Relaxed structures from a DFT study of the aqueous cleavage of the Si-N bond of Si(NH2)F2-NHSiH3 (a cluster model of silicon nitride) by OH⁻; 3 further explicit waters

They can include metastable forms and fragments. Learned potentials proposed many of the starting structures.

The reactants' complex (2 F, 13 H, 2 N, 4 O and 2 Si atoms, charge -1, singlet), relaxed in B3LYP-D4 in a continuum of water:
23
pbc="F F F"
N -0.159 -2.104 0.424
Si 0.698 -0.974 1.392
F 2.046 -1.671 2.001
F -0.195 -0.9 2.757
N 0.97 0.462 0.652
Si 2.074 1.715 0.929
O -1.691 -0.702 -2.867
O 0.874 0.101 -2.104
O -2.674 -0.842 -0.218
O -1.524 1.651 0.299
H 0.174 -2.232 -0.532
H -0.354 -3.019 0.833
H 0.905 0.242 -1.111
H 1.647 2.672 1.997
H 2.248 2.54 -0.303
H 3.444 1.262 1.323
H -2.137 -0.775 -1.995
H -0.781 -0.408 -2.631
H 1.092 0.964 -2.486
H -2.418 0.086 -0.007
H -1.871 -1.353 0.05
H -0.616 1.244 0.439
H -1.754 2.041 1.156

The products' complex (2 F, 13 H, 2 N, 4 O and 2 Si atoms, charge -1, singlet), relaxed in B3LYP-D4 in a continuum of water:
23
pbc="F F F"
N -0.911 -2.802 1.732
Si -0.354 -1.288 1.139
F 0.907 -1.269 2.305
F -1.67 -1.259 -0.013
N -0.354 -0.312 -2.553
Si -0.329 1.423 -2.454
O -0.902 0.195 1.779
O 2.608 0.903 0.252
O 0.788 -1.143 -0.092
O 0.898 2.215 2.087
H -1.235 -0.768 -2.31
H -0.417 -3.329 2.444
H -1.671 -3.319 1.303
H -1.266 2.114 -3.384
H 1.047 1.874 -2.77
H -0.694 1.808 -1.071
H -1.682 0.527 1.311
H 0.214 1.502 1.992
H 2.105 1.462 0.882
H 2.005 0.133 0.114
H 0.409 -0.942 -0.984
H 0.489 3.004 1.703
H 0.013 -0.729 -3.411

An intermediate (2 F, 13 H, 2 N, 4 O and 2 Si atoms, charge -1, singlet), relaxed in B3LYP-D4 in a continuum of water:
23
pbc="F F F"
N -0.227 -1.518 -0.291
Si 0.227 0.146 -0.592
F -1.422 0.563 -0.896
F 1.904 -0.258 -0.22
N 0.689 0.766 -2.147
Si -0.34 1.461 -3.337
O 2.234 -1.265 2.375
O -0.544 -1.798 2.49
O 0.203 1.21 0.734
O -1.556 0.836 2.778
H -1.098 -1.83 -0.717
H 2.232 -0.921 1.46
H 0.495 -2.221 -0.442
H -1.396 0.537 -3.832
H 0.512 1.826 -4.503
H -1.029 2.701 -2.887
H -0.489 -1.736 1.494
H -2.464 0.922 2.451
H -0.966 -0.947 2.738
H 1.052 1.256 1.196
H -0.98 1.033 1.996
H 1.285 -1.47 2.538
H 1.677 0.705 -2.386

An intermediate (2 F, 13 H, 2 N, 4 O and 2 Si atoms, charge -1, singlet), relaxed in B3LYP-D4 in a continuum of water:
23
pbc="F F F"
N -1.743 -0.78 -0.785
Si -0.57 0.263 0.528
F 0.197 1.227 1.733
F -1.743 -0.154 1.626
N -0.839 1.681 -0.435
Si -0.31 3.279 -0.057
O 0.619 -0.798 0.312
O 2.931 -0.53 1.498
O 1.405 -1.255 -2.172
O 0.067 -3.368 0.539
H -2.699 -0.425 -0.877
H -1.336 -0.805 -1.724
H -1.324 1.588 -1.325
H 1.165 3.408 0.083
H -0.727 4.151 -1.19
H -0.922 3.837 1.178
H 2.02 -0.594 1.062
H 2.892 0.276 2.032
H -1.814 -1.754 -0.478
H 1.3 -2.209 -2.293
H 1.101 -1.084 -1.229
H 0.277 -2.385 0.488
H 0.056 -3.57 1.485

An intermediate (2 F, 13 H, 2 N, 4 O and 2 Si atoms, charge -1, singlet), relaxed in B3LYP-D4 in a continuum of water:
23
pbc="F F F"
N 0.997 2.386 -0.357
Si -0.486 1.728 0.203
F -1.799 1.665 -0.804
F -1.003 3.24 0.778
N 0.033 -0.02 -0.694
Si 0.432 -0.018 -2.437
O 2.035 -1.36 1.07
O -0.335 -1.538 2.075
O -0.733 0.984 1.646
O -2.019 -2.035 0.172
H 1.261 3.33 -0.087
H 1.812 1.827 -0.589
H 0.821 -0.439 -0.166
H 0.203 -1.379 -2.975
H -0.422 0.953 -3.147
H 1.86 0.34 -2.567
H 1.144 -1.513 1.543
H -1.43 -1.905 0.992
H -0.487 -1.791 2.996
H -0.565 -0.008 1.808
H 2.275 -2.218 0.693
H -0.756 -0.669 -0.524
H -2.839 -1.562 0.372

An intermediate (2 F, 13 H, 2 N, 4 O and 2 Si atoms, charge -1, singlet), relaxed in B3LYP-D4 in a continuum of water:
23
pbc="F F F"
N 1.474 -1.345 -1.97
Si 0.103 -1.363 -0.953
F 0.351 -2.997 -0.52
F -1.361 -1.728 -1.626
N 0.029 -0.886 0.709
Si 0.235 -1.897 2.09
O 1.23 2.254 -0.425
O -2.335 1.461 -0.366
O -0.251 0.42 -1.511
O -0.707 2.68 1.148
H 2.113 -2.131 -2.028
H 1.759 -0.552 -2.535
H -0.126 0.099 0.915
H 0.128 -1.023 3.289
H -0.801 -2.958 2.213
H 1.559 -2.573 2.141
H 1.977 1.876 0.062
H -1.715 1.988 0.296
H -2.814 2.13 -0.875
H 0.421 1.102 -1.165
H -1.138 0.782 -1.174
H 0.485 2.443 0.291
H -0.617 2.218 1.993
